Relaxed crystal structures

Ca3Co2O6 (C2/c), relaxed in r2SCAN+U:
{"group": "C2/c", "cell": {"a": 8.659, "b": 9.025, "c": 6.297, "beta": 93.5}, "sites": [["Ca", "4e", 0, 0.1214, 0.25], ["Ca", "8f", 0.1809, 0.4363, 0.3822], ["Co", "4c", 0.25, 0.25, 0], ["Co", "4e", 0, 0.7567, 0.25], ["O", "8f", 0.0617, 0.3507, 0.0436], ["O", "8f", 0.1235, 0.085, 0.9117], ["O", "8f", 0.219, 0.3132, 0.7107]]}

LiCoO2 (Fd-3m), relaxed in r2SCAN+U:
{"group": "Fd-3m", "origin": 2, "cell": {"a": 7.972}, "sites": [["Li", "16c", 0, 0, 0], ["Co", "16d", 0.5, 0.5, 0.5], ["O", "32e", 0.2597, 0.2597, 0.2597]]}

Li3Co2O6 (Fdd2), relaxed in r2SCAN+U:
{"group": "Fdd2", "cell": {"a": 5.646, "b": 8.015, "c": 16.823}, "sites": [["Co", "8a", 0, 0, 0.5417], ["Co", "8a", 0, 0, 0.7105], ["Li", "8a", 0, 0, 0.053], ["Li", "8a", 0, 0, 0.2071], ["Li", "8a", 0, 0, 0.8785], ["O", "16b", 0.215, -0.0113, 0.6276], ["O", "16b", 0.0071, 0.2318, 0.7218], ["O", "16b", 0.9866, 0.2365, 0.5336]]}

Co3As2O6 (I-43m), relaxed in r2SCAN+U:
{"group": "I-43m", "cell": {"a": 8.747}, "sites": [["Co", "12d", 0.25, 0.5, 0], ["As", "8c", 0.1627, 0.1627, 0.1627], ["O", "24g", 0.1487, 0.1487, 0.3665]]}

Co3(BO3)2 (I-43m), relaxed in r2SCAN+U:
{"group": "I-43m", "cell": {"a": 8.326}, "sites": [["Co", "12d", 0.25, 0.5, 0], ["B", "8c", 0.211, 0.211, 0.211], ["O", "24g", 0.1438, 0.1438, 0.3468]]}

CoGeO3 (R-3), relaxed in r2SCAN+U:
{"group": "R-3", "cell": {"a": 4.967, "c": 13.886}, "sites": [["Co", "6c", 0, 0, 0.3617], ["Ge", "6c", 0, 0, 0.1549], ["O", "18f", 0.3172, 0.0269, 0.2427]]}

CoGeO3 (Fdd2), relaxed in r2SCAN+U:
{"group": "Fdd2", "cell": {"a": 5.89, "b": 8.315, "c": 17.211}, "sites": [["Co", "8a", 0, 0, 0.5417], ["Co", "8a", 0, 0, 0.7184], ["Ge", "8a", 0, 0, 0.0605], ["Ge", "8a", 0, 0, 0.8895], ["O", "16b", 0.2452, 0.9774, 0.6289], ["O", "16b", 0.9593, 0.2446, 0.7246], ["O", "16b", 0.977, 0.2689, 0.5627]]}

CoPtO3 (Fdd2), relaxed in r2SCAN+U:
{"group": "Fdd2", "cell": {"a": 5.996, "b": 8.723, "c": 18.092}, "sites": [["Co", "8a", 0, 0, 0.5417], ["Co", "8a", 0, 0, 0.7139], ["Pt", "8a", 0, 0, 0.0548], ["Pt", "8a", 0, 0, 0.8857], ["O", "16b", 0.2331, 0.9798, 0.6264], ["O", "16b", 0.9758, 0.2381, 0.7231], ["O", "16b", 0.9698, 0.2656, 0.5541]]}
